Relaxed structures from a DFT study of these cases:
- interstitial H in Ni2Si (Pnma)
- a neutral Ni vacancy in Ni2Si (Pnma); the lowest of the inequivalent Ni sites
- H trapped at a vacancy of Ni in Ni2Si (Pnma); the lowest of the inequivalent Ni sites
- a neutral Si vacancy in Ni2Si (Pnma)
- H trapped at a vacancy of Si in Ni2Si (Pnma)
- H migration by the interstitial mechanism in Ni2Si (Pnma)

They can include metastable forms, forms that only their symmetry keeps from distorting, and reference structures, such as a clean host or a free molecule. Many lattices were held, and may come from another functional. Learned potentials proposed many of the starting structures, and made any amorphous part.

A supercell (1 H, 64 Ni and 32 Si atoms), relaxed in r2SCAN:
97
Lattice="0 7.394 7.0094 0 -7.394 7.0094 9.878 0 -7.0094" pbc="T T T"
Ni 9.041 0.927 -3.921
Ni 5.784 -0.924 -3.075
Si 8.46 -0.924 -2.699
Si 8.458 2.774 -2.705
Ni 7.205 -2.773 -2.058
Ni 7.206 0.926 -2.059
Ni 9.679 -2.774 -1.452
Ni 9.678 0.926 -1.45
Ni 4.732 0.923 -1.443
Ni 9.661 4.637 -1.436
Si 5.982 -0.925 -0.797
Si 5.975 2.772 -0.798
Ni 8.25 -4.633 -0.429
Ni 3.317 -0.924 -0.42
Ni 8.253 -0.923 -0.428
Ni 8.25 2.784 -0.428
Ni 6.569 -2.775 0.422
Ni 1.624 0.925 0.42
Ni 6.564 0.927 0.421
Ni 6.562 4.621 0.427
Si 8.84 -6.458 0.818
Si 3.897 -2.772 0.803
Si 8.842 -2.794 0.764
Si 3.899 0.924 0.802
Si 8.84 0.944 0.77
Si 8.841 4.61 0.818
Ni 5.151 -4.619 1.446
Ni 0.211 -0.924 1.449
Ni 5.145 -0.925 1.442
Ni 5.151 2.773 1.446
Ni 7.6 -0.921 2.037
Ni 7.624 -4.62 2.065
Ni 2.681 -0.924 2.062
Ni 2.686 2.761 2.056
Ni 7.624 2.77 2.065
Ni 7.614 6.47 2.095
Si 6.365 -6.468 2.708
Si 1.431 -2.773 2.701
Si 6.367 -2.78 2.704
H 9.165 -0.963 2.715
Si 1.432 0.925 2.701
Si 6.365 0.933 2.703
Si 6.366 4.62 2.708
Ni 4.1 -2.772 3.085
Ni 9.029 -2.756 3.08
Ni 4.1 0.924 3.085
Ni 9.031 0.906 3.085
Ni 4.09 4.621 3.086
Ni 9.04 4.618 3.088
Ni 0.849 -4.625 3.923
Ni 5.78 -4.628 3.928
Ni 0.848 -0.923 3.914
Ni 5.807 -0.924 3.923
Ni 0.849 2.779 3.923
Ni 5.779 2.781 3.928
Si 3.509 -4.622 4.306
Si 3.525 -0.924 4.307
Si 3.508 2.775 4.306
Si 8.458 2.771 4.303
Si 3.514 6.47 4.309
Si 8.397 -0.923 4.445
Ni 2.258 -6.473 4.95
Ni 2.268 -2.769 4.941
Ni 7.194 -2.792 4.949
Ni 2.268 0.922 4.941
Ni 7.191 0.945 4.951
Ni 2.258 4.628 4.951
Ni 4.732 -2.774 5.564
Ni 4.731 0.926 5.564
Ni 9.661 0.908 5.575
Ni 4.732 4.623 5.567
Si 1.043 -4.625 6.204
Si 1.073 -0.924 6.173
Si 5.968 -0.924 6.214
Si 1.042 2.777 6.204
Si 5.974 2.774 6.212
Si 1.049 6.47 6.211
Ni 3.317 -4.622 6.587
Ni 3.331 -0.924 6.593
Ni 3.316 2.775 6.587
Ni 8.233 -0.924 6.667
Ni 1.633 -2.774 7.422
Ni 1.635 0.925 7.421
Ni 6.56 0.925 7.437
Ni 1.622 4.62 7.43
Si 3.905 -2.775 7.812
Si 3.906 0.927 7.812
Ni 0.231 -0.923 8.395
Ni 0.215 -4.612 8.455
Ni 5.15 -0.925 8.463
Ni 0.215 2.762 8.455
Ni 2.68 -0.924 9.073
Ni 2.685 2.783 9.066
Si 1.465 -2.784 9.712
Si 1.457 0.935 9.709
Ni 4.09 0.925 10.095
Ni 0.836 -0.923 10.93

A supercell (1 H, 64 Ni and 32 Si atoms), relaxed in r2SCAN:
97
Lattice="0 7.394 7.0094 0 -7.394 7.0094 9.878 0 -7.0094" pbc="T T T"
Ni 9.03 0.934 -3.915
Ni 5.783 -0.919 -3.102
Si 8.45 -0.92 -2.69
Si 8.468 2.792 -2.699
Ni 7.2 -2.775 -2.079
Ni 7.198 0.938 -2.071
Ni 4.737 0.925 -1.454
Ni 9.657 -2.769 -1.426
Ni 9.66 0.922 -1.433
Ni 9.674 4.62 -1.414
Si 5.993 -0.921 -0.829
Si 5.982 2.774 -0.816
Ni 8.255 -4.618 -0.406
Ni 3.32 -0.924 -0.435
Ni 8.254 -0.924 -0.399
Ni 8.249 2.774 -0.417
Ni 6.581 -2.774 0.384
Ni 1.625 0.93 0.428
Ni 6.572 0.922 0.412
Ni 6.566 4.62 0.401
Si 8.827 -6.461 0.824
Si 3.893 -2.78 0.783
Si 8.842 -2.771 0.831
Si 3.901 0.927 0.788
Si 8.836 0.923 0.814
Si 8.828 4.619 0.824
Ni 5.145 -4.649 1.402
Ni 0.2 -0.921 1.449
Ni 5.143 -0.927 1.403
Ni 5.156 2.773 1.43
Ni 2.662 -0.912 2.027
Ni 2.69 2.758 2.049
Ni 7.618 -4.57 2.094
Ni 7.616 -0.955 2.115
Ni 7.621 2.763 2.067
Ni 7.619 6.47 2.073
Si 6.168 -2.823 2.583
Si 6.374 -6.456 2.69
Si 1.431 -2.773 2.708
Si 1.425 0.925 2.707
Si 6.344 0.915 2.688
Si 6.368 4.617 2.687
Ni 3.985 -2.772 3.088
Ni 9.144 -2.759 3.102
Ni 4.072 0.923 3.076
Ni 9.06 0.916 3.09
Ni 4.095 4.619 3.079
Ni 9.037 4.617 3.099
H 7.146 -1.669 3.605
Ni 0.845 -4.621 3.93
Ni 5.763 -4.611 3.916
Ni 0.847 -0.923 3.928
Ni 5.658 -0.933 3.902
Ni 0.864 2.769 3.933
Ni 5.785 2.764 3.912
Si 3.492 -4.631 4.305
Si 3.418 -0.915 4.297
Si 3.516 2.77 4.3
Si 8.447 2.759 4.316
Si 3.511 6.469 4.299
Si 8.671 -0.896 4.406
Ni 7.206 -2.74 4.907
Ni 7.206 0.88 4.91
Ni 2.27 -6.46 4.968
Ni 2.239 -2.785 4.971
Ni 2.248 0.94 4.961
Ni 2.278 4.604 4.977
Ni 4.722 -2.779 5.553
Ni 4.729 0.922 5.553
Ni 9.674 0.946 5.596
Ni 4.74 4.617 5.558
Si 1.045 -4.611 6.218
Si 1.03 -0.925 6.216
Si 5.973 -0.925 6.188
Si 1.038 2.768 6.219
Si 5.997 2.762 6.179
Si 1.044 6.475 6.224
Ni 3.32 -4.618 6.584
Ni 3.312 -0.93 6.577
Ni 8.242 -0.921 6.613
Ni 3.313 2.765 6.578
Ni 1.624 -2.768 7.441
Ni 1.616 0.919 7.433
Ni 6.572 0.921 7.413
Ni 1.617 4.62 7.439
Si 3.906 -2.772 7.803
Si 3.889 0.912 7.798
Ni 5.16 -0.925 8.434
Ni 0.214 -4.623 8.464
Ni 0.215 -0.918 8.472
Ni 0.204 2.771 8.462
Ni 2.701 -0.919 9.046
Ni 2.673 2.766 9.049
Si 1.503 -2.787 9.719
Si 1.456 0.936 9.712
Ni 4.096 0.924 10.085
Ni 0.974 -0.924 10.927

A supercell (1 H, 63 Ni and 32 Si atoms), relaxed in r2SCAN:
96
Lattice="0 7.394 7.0094 0 -7.394 7.0094 9.878 0 -7.0094" pbc="T T T"
Ni 9.025 0.937 -3.92
Ni 5.811 -0.925 -3.092
Si 8.433 -0.927 -2.725
Si 8.447 2.788 -2.686
Ni 7.202 0.93 -2.054
Ni 7.204 -2.781 -2.049
Ni 9.668 0.935 -1.45
Ni 9.671 -2.783 -1.445
Ni 4.738 0.928 -1.44
Ni 9.669 4.639 -1.412
Si 5.989 -0.923 -0.803
Si 5.988 2.778 -0.804
Ni 8.266 -4.639 -0.398
Ni 3.315 -0.919 -0.426
Ni 8.265 -0.923 -0.427
Ni 8.256 2.784 -0.404
Ni 6.564 -2.774 0.423
Ni 1.593 0.903 0.42
Ni 6.572 0.924 0.422
Ni 6.572 4.622 0.421
Si 8.901 -6.534 0.817
Si 3.914 -2.781 0.793
Si 8.839 -2.779 0.806
Si 3.88 0.932 0.794
Si 8.847 0.933 0.804
Si 8.858 4.668 0.82
H 1.302 -1.373 1.262
Ni 5.155 -4.637 1.437
Ni 5.136 -0.918 1.438
Ni 5.149 2.772 1.438
Ni 2.616 -0.913 2.045
Ni 7.678 6.467 2.015
Ni 7.62 -4.603 2.075
Ni 7.617 -0.927 2.065
Ni 2.682 2.773 2.058
Ni 7.617 2.753 2.073
Si 6.396 -6.475 2.7
Si 6.349 -2.769 2.7
Si 1.407 0.944 2.716
Si 6.349 0.918 2.699
Si 6.397 4.624 2.702
Si 1.417 -2.804 2.756
Ni 4.074 -2.76 3.079
Ni 9.047 -2.772 3.089
Ni 4.073 0.91 3.078
Ni 9.045 0.923 3.086
Ni 4.115 4.623 3.084
Ni 9.027 4.601 3.096
Ni 0.839 -4.65 3.948
Ni 5.785 -4.622 3.921
Ni 0.821 -0.921 3.914
Ni 5.767 -0.925 3.927
Ni 0.842 2.79 3.94
Ni 5.782 2.773 3.922
Si 3.514 -4.62 4.301
Si 3.499 -0.924 4.314
Si 8.466 -0.925 4.301
Si 3.511 2.771 4.302
Si 8.444 2.754 4.326
Si 3.526 6.469 4.302
Ni 2.274 -6.471 4.949
Ni 7.195 -2.762 4.941
Ni 7.193 0.912 4.937
Ni 2.258 -2.771 4.96
Ni 2.255 0.925 4.953
Ni 2.268 4.624 4.954
Ni 4.732 -2.768 5.562
Ni 4.73 0.927 5.569
Ni 9.668 0.906 5.588
Ni 4.737 4.62 5.568
Si 1.044 6.477 6.129
Si 1.042 -4.63 6.221
Si 1.028 -0.923 6.208
Si 5.973 -0.92 6.213
Si 1.039 2.787 6.217
Si 5.997 2.765 6.206
Ni 3.32 -4.609 6.581
Ni 3.301 -0.922 6.589
Ni 8.244 -0.927 6.574
Ni 3.309 2.774 6.586
Ni 1.623 -2.778 7.432
Ni 1.613 0.933 7.428
Ni 6.601 0.921 7.431
Ni 1.6 4.673 7.447
Si 3.902 -2.767 7.811
Si 3.889 0.923 7.811
Ni 0.208 -0.925 8.442
Ni 5.158 -0.918 8.449
Ni 0.211 -4.64 8.464
Ni 0.21 2.807 8.461
Ni 2.689 -0.925 9.064
Ni 2.68 2.782 9.068
Si 1.439 -2.779 9.707
Si 1.44 0.931 9.702
Ni 4.113 0.923 10.092
Ni 0.859 -0.923 10.889

A supercell (1 H, 63 Ni and 32 Si atoms), relaxed in r2SCAN:
96
Lattice="0 7.394 7.0094 0 -7.394 7.0094 9.878 0 -7.0094" pbc="T T T"
Ni 9.028 0.938 -3.916
Ni 5.807 -0.924 -3.089
Si 8.433 -0.924 -2.723
Si 8.446 2.788 -2.683
Ni 7.202 -2.779 -2.051
Ni 7.201 0.932 -2.052
Ni 9.672 -2.789 -1.445
Ni 4.736 0.929 -1.438
Ni 9.671 0.941 -1.445
Ni 9.662 4.636 -1.413
Si 5.989 -0.924 -0.802
Si 5.992 2.779 -0.802
Ni 8.261 -4.638 -0.396
Ni 3.324 -0.923 -0.426
Ni 8.268 -0.924 -0.428
Ni 8.258 2.789 -0.398
Ni 6.57 -2.772 0.424
Ni 1.572 0.844 0.444
Ni 6.572 0.924 0.424
Ni 6.58 4.625 0.424
Si 8.882 -6.533 0.819
Si 3.899 -2.78 0.796
Si 8.845 -2.783 0.806
Si 3.889 0.933 0.797
Si 8.847 0.936 0.806
Si 8.873 4.681 0.82
H 1.423 -1.019 1.006
Ni 5.153 -4.63 1.437
Ni 5.139 -0.922 1.438
Ni 5.152 2.778 1.438
Ni 7.675 6.469 2.018
Ni 7.619 -4.606 2.077
Ni 2.627 -0.922 2.061
Ni 7.619 -0.924 2.062
Ni 2.681 2.76 2.057
Ni 7.619 2.758 2.077
Si 6.39 -6.473 2.702
Si 6.353 -2.768 2.7
Si 1.417 0.946 2.746
Si 6.352 0.921 2.699
Si 6.391 4.625 2.703
Si 1.418 -2.795 2.755
Ni 4.076 -2.759 3.081
Ni 9.046 -2.774 3.087
Ni 4.075 0.91 3.082
Ni 9.047 0.926 3.086
Ni 4.107 4.621 3.086
Ni 9.029 4.606 3.095
Ni 5.78 -4.62 3.923
Ni 0.818 -0.923 3.916
Ni 5.773 -0.924 3.926
Ni 5.78 2.773 3.923
Ni 0.844 -4.644 3.952
Ni 0.843 2.793 3.95
Si 3.507 -4.62 4.304
Si 3.506 -0.924 4.322
Si 8.462 -0.924 4.298
Si 3.507 2.772 4.305
Si 8.446 2.758 4.327
Si 3.524 6.47 4.301
Ni 7.193 -2.763 4.941
Ni 7.192 0.916 4.939
Ni 2.265 -6.477 4.959
Ni 2.258 -2.768 4.963
Ni 2.257 0.921 4.961
Ni 2.263 4.629 4.959
Ni 4.73 -2.773 5.566
Ni 4.73 0.926 5.568
Ni 9.662 0.91 5.594
Ni 4.736 4.618 5.571
Si 1.033 6.472 6.072
Si 1.045 -4.647 6.233
Si 1.03 -0.924 6.208
Si 5.966 -0.923 6.214
Si 1.044 2.801 6.232
Si 5.995 2.767 6.207
Ni 3.314 -4.618 6.586
Ni 3.304 -0.923 6.593
Ni 8.234 -0.924 6.568
Ni 3.311 2.774 6.587
Ni 1.618 -2.784 7.43
Ni 1.615 0.937 7.429
Ni 6.586 0.921 7.433
Ni 1.574 4.716 7.461
Si 3.898 -2.77 7.812
Si 3.894 0.924 7.812
Ni 0.207 -0.924 8.431
Ni 0.214 -4.656 8.466
Ni 5.156 -0.922 8.454
Ni 0.214 2.812 8.464
Ni 2.688 -0.925 9.06
Ni 2.68 2.789 9.064
Si 1.443 -2.787 9.702
Si 1.445 0.939 9.702
Ni 4.106 0.925 10.095
Ni 0.855 -0.924 10.859

A supercell (1 H, 63 Ni and 32 Si atoms), relaxed in r2SCAN:
96
Lattice="0 7.394 7.0094 0 -7.394 7.0094 9.878 0 -7.0094" pbc="T T T"
Ni 9.015 0.896 -3.942
Ni 5.777 -0.923 -3.087
Si 8.517 2.785 -2.753
Si 8.445 -0.934 -2.711
Ni 7.197 -2.771 -2.069
Ni 7.21 0.938 -2.089
Ni 9.685 0.929 -1.483
Ni 9.679 4.625 -1.476
Ni 9.665 -2.778 -1.447
Ni 4.735 0.936 -1.432
Si 5.998 -0.919 -0.806
Si 6.027 2.773 -0.825
Ni 8.315 2.774 -0.456
Ni 8.272 -4.622 -0.414
Ni 3.313 -0.91 -0.411
Ni 8.276 -0.918 -0.423
Ni 6.584 -2.774 0.419
Ni 1.601 0.938 0.427
Ni 6.587 0.93 0.406
Ni 6.582 4.616 0.41
Si 8.854 -6.46 0.8
Si 3.886 -2.771 0.802
Si 8.863 -2.783 0.803
Si 3.886 0.932 0.813
Si 8.851 0.932 0.804
Si 8.849 4.621 0.793
Ni 5.142 -4.626 1.418
Ni 0.202 -0.926 1.449
Ni 5.148 -0.92 1.432
Ni 5.152 2.774 1.422
Ni 7.607 -0.907 2.048
Ni 7.625 2.769 2.043
Ni 7.603 6.451 2.047
Ni 7.62 -4.623 2.064
Ni 2.674 -0.916 2.067
Ni 2.695 2.769 2.095
Si 6.355 -6.472 2.694
Si 1.441 -2.773 2.717
Si 6.362 -2.772 2.693
Si 6.355 0.925 2.688
Si 1.422 0.956 2.71
Si 6.362 4.619 2.69
Ni 4.087 -2.776 3.088
Ni 9.016 -2.749 3.074
Ni 4.09 0.924 3.1
Ni 9.042 0.923 3.086
Ni 4.101 4.619 3.096
Ni 9.039 4.616 3.079
Ni 0.853 -4.627 3.938
Ni 5.764 -4.62 3.912
Ni 0.854 -0.927 3.926
Ni 5.776 -0.926 3.921
Ni 5.8 2.773 3.916
Si 3.501 -4.625 4.312
Si 3.509 -0.936 4.317
Si 8.445 -0.918 4.304
Si 3.547 2.78 4.321
Si 8.447 2.771 4.301
Si 3.504 6.463 4.316
H 0.913 1.743 4.645
Ni 7.202 -2.779 4.931
Ni 2.264 0.934 4.937
Ni 7.193 0.924 4.941
Ni 2.258 -6.479 4.959
Ni 2.255 -2.777 4.974
Ni 2.26 4.603 4.963
Ni 4.728 -2.786 5.583
Ni 4.725 0.922 5.587
Ni 9.665 0.921 5.564
Ni 4.732 4.624 5.584
Si 1.003 -4.62 6.234
Si 1.029 -0.944 6.227
Si 5.985 -0.929 6.203
Si 0.998 2.812 6.218
Si 5.995 2.772 6.2
Si 1.042 6.474 6.21
Ni 3.282 -4.623 6.592
Ni 3.295 -0.934 6.598
Ni 8.256 -0.92 6.589
Ni 3.269 2.775 6.578
Ni 1.599 0.929 7.428
Ni 6.578 0.924 7.429
Ni 1.615 4.638 7.44
Ni 1.582 -2.796 7.478
Si 3.872 -2.781 7.822
Si 3.868 0.921 7.815
Ni 5.137 -0.927 8.44
Ni 0.2 -0.914 8.468
Ni 0.214 2.78 8.478
Ni 0.236 -4.633 8.61
Ni 2.659 -0.963 9.081
Ni 2.677 2.768 9.067
Si 1.441 0.91 9.72
Si 1.402 -2.864 9.808
Ni 4.081 0.914 10.096
Ni 0.85 -0.945 10.94

A supercell (1 H, 64 Ni and 31 Si atoms), relaxed in r2SCAN:
96
Lattice="0 7.394 7.0094 0 -7.394 7.0094 9.878 0 -7.0094" pbc="T T T"
Ni 9.027 0.93 -3.932
Ni 5.739 -0.924 -3.08
Si 8.459 -0.924 -2.703
Si 8.451 2.787 -2.693
Ni 7.193 -2.769 -2.071
Ni 7.192 0.921 -2.07
Ni 9.666 4.638 -1.472
Ni 9.665 -2.783 -1.442
Ni 4.717 0.901 -1.424
Ni 9.665 0.933 -1.442
Si 6.007 -0.925 -0.813
Si 5.986 2.767 -0.807
Ni 3.179 -0.924 -0.451
Ni 8.251 -4.625 -0.415
Ni 8.269 -0.924 -0.414
Ni 8.251 2.776 -0.414
H 1.576 -0.924 0.333
Ni 6.582 -2.768 0.421
Ni 1.584 0.869 0.411
Ni 6.582 0.918 0.42
Ni 6.589 4.614 0.419
Si 8.889 -6.494 0.763
Si 3.866 -2.76 0.789
Si 8.852 -2.774 0.807
Si 3.866 0.911 0.789
Si 8.852 0.925 0.808
Si 8.889 4.645 0.764
Ni 5.151 -4.611 1.429
Ni 5.143 -0.925 1.416
Ni 5.151 2.762 1.429
Ni 0.204 -0.924 1.487
Ni 7.621 -4.614 2.064
Ni 2.679 -0.925 2.064
Ni 7.627 -0.924 2.096
Ni 2.682 2.779 2.076
Ni 7.621 2.764 2.065
Ni 7.621 6.469 2.066
Si 6.367 -6.474 2.696
Si 1.426 -2.784 2.712
Si 6.356 -2.767 2.696
Si 1.426 0.935 2.712
Si 6.355 0.918 2.696
Si 6.368 4.625 2.696
Ni 4.089 -2.771 3.077
Ni 9.059 -2.77 3.083
Ni 4.088 0.922 3.077
Ni 9.06 0.92 3.083
Ni 4.106 4.63 3.087
Ni 9.028 4.615 3.078
Ni 0.836 -4.625 3.935
Ni 5.784 -4.622 3.922
Ni 0.855 -0.925 3.939
Ni 5.741 -0.924 3.92
Ni 0.835 2.777 3.935
Ni 5.784 2.774 3.922
Si 3.526 -4.62 4.307
Si 3.484 -0.925 4.309
Si 8.565 -0.925 4.343
Si 3.526 2.771 4.307
Si 8.451 2.757 4.316
Si 3.434 6.469 4.317
Ni 7.192 -2.747 4.927
Ni 7.191 0.898 4.925
Ni 2.263 -6.413 4.965
Ni 2.257 -2.785 4.959
Ni 2.256 0.938 4.958
Ni 2.263 4.564 4.965
Ni 9.666 0.907 5.538
Ni 4.725 -2.783 5.572
Ni 4.725 0.933 5.572
Ni 4.718 4.643 5.586
Si 1.022 -4.652 6.224
Si 1.029 -0.925 6.225
Si 5.977 -0.925 6.201
Si 1.021 2.803 6.223
Si 5.986 2.777 6.202
Ni 3.295 -4.631 6.593
Ni 3.308 -0.924 6.587
Ni 8.225 -0.924 6.583
Ni 3.294 2.784 6.593
Ni 1.612 -2.782 7.437
Ni 1.611 0.933 7.437
Ni 6.588 0.93 7.428
Ni 1.583 4.676 7.419
Si 3.887 -2.779 7.815
Si 3.887 0.93 7.814
Ni 5.161 -0.924 8.434
Ni 0.215 -4.636 8.461
Ni 0.223 -0.925 8.479
Ni 0.215 2.788 8.461
Ni 2.695 -0.925 9.055
Ni 2.682 2.765 9.085
Si 1.447 -2.761 9.734
Si 1.448 0.912 9.734
Ni 4.105 0.915 10.097
Ni 0.941 -0.925 11.003

A supercell (1 H, 64 Ni and 31 Si atoms), relaxed in r2SCAN:
96
Lattice="0 7.394 7.0094 0 -7.394 7.0094 9.878 0 -7.0094" pbc="T T T"
Ni 9.019 0.932 -3.933
Ni 5.763 -0.921 -3.077
Si 8.452 -0.924 -2.708
Si 8.452 2.783 -2.7
Ni 7.195 -2.773 -2.065
Ni 7.196 0.927 -2.063
Ni 9.679 4.66 -1.458
Ni 9.668 -2.787 -1.439
Ni 4.721 0.908 -1.414
Ni 9.664 0.92 -1.446
Si 6.004 -0.923 -0.805
Si 5.995 2.767 -0.802
Ni 3.177 -0.915 -0.456
Ni 8.253 -4.626 -0.413
Ni 8.271 -0.928 -0.417
Ni 8.27 2.789 -0.419
Ni 6.587 -2.764 0.424
Ni 1.56 0.875 0.405
Ni 6.593 0.917 0.423
Ni 6.581 4.616 0.422
Si 8.91 -6.498 0.759
Si 8.853 -2.772 0.806
Si 3.816 -2.745 0.796
Si 3.817 0.898 0.794
Si 8.858 0.924 0.801
Si 8.881 4.655 0.781
Ni 5.145 -4.593 1.424
Ni 5.137 -0.924 1.417
Ni 5.144 2.744 1.427
Ni 0.199 -0.921 1.524
Ni 7.619 -4.614 2.058
Ni 2.678 -0.926 2.056
Ni 7.628 -0.923 2.086
Ni 2.682 2.781 2.083
Ni 7.618 2.768 2.06
Ni 7.618 6.467 2.061
Si 6.377 -6.469 2.699
Si 1.415 -2.766 2.68
Si 6.364 -2.767 2.698
Si 1.42 0.921 2.691
Si 6.359 0.919 2.696
Si 6.365 4.623 2.699
Ni 4.101 -2.77 3.079
Ni 9.051 -2.77 3.085
Ni 4.096 0.92 3.079
Ni 9.06 0.922 3.077
Ni 4.106 4.628 3.102
Ni 9.02 4.613 3.087
Ni 0.84 -4.612 3.929
Ni 5.79 -4.619 3.925
Ni 0.853 -0.927 3.947
Ni 5.757 -0.926 3.923
Ni 0.84 2.768 3.932
Ni 5.787 2.774 3.922
Si 3.531 -4.613 4.309
Si 3.497 -0.926 4.311
Si 8.541 -0.916 4.332
Si 3.531 2.76 4.313
Si 8.456 2.756 4.317
Si 3.479 6.49 4.318
Ni 2.26 -2.78 4.948
Ni 7.206 -2.752 4.935
Ni 7.188 0.908 4.929
Ni 2.266 -6.402 4.97
Ni 2.258 0.927 4.954
Ni 2.28 4.58 4.956
Ni 9.664 0.915 5.528
Ni 4.73 -2.78 5.576
Ni 4.727 0.932 5.575
Ni 4.726 4.64 5.599
H 1.226 5.533 5.859
Si 1.027 -4.649 6.222
Si 1.032 -0.929 6.227
Si 5.977 -0.922 6.209
Si 1.017 2.767 6.224
Si 5.987 2.779 6.207
Ni 3.298 -4.624 6.595
Ni 3.312 -0.926 6.594
Ni 8.225 -0.915 6.583
Ni 3.289 2.78 6.593
Ni 1.622 -2.782 7.435
Ni 1.617 0.92 7.445
Ni 6.593 0.933 7.433
Ni 1.547 4.681 7.391
Si 3.897 -2.78 7.826
Si 3.891 0.935 7.816
Ni 5.159 -0.919 8.444
Ni 0.214 -4.624 8.467
Ni 0.225 -0.929 8.488
Ni 0.212 2.785 8.46
Ni 2.696 -0.925 9.074
Ni 2.678 2.774 9.085
Si 1.436 -2.76 9.727
Si 1.449 0.915 9.744
Ni 4.119 0.93 10.094
Ni 0.941 -0.918 11.027
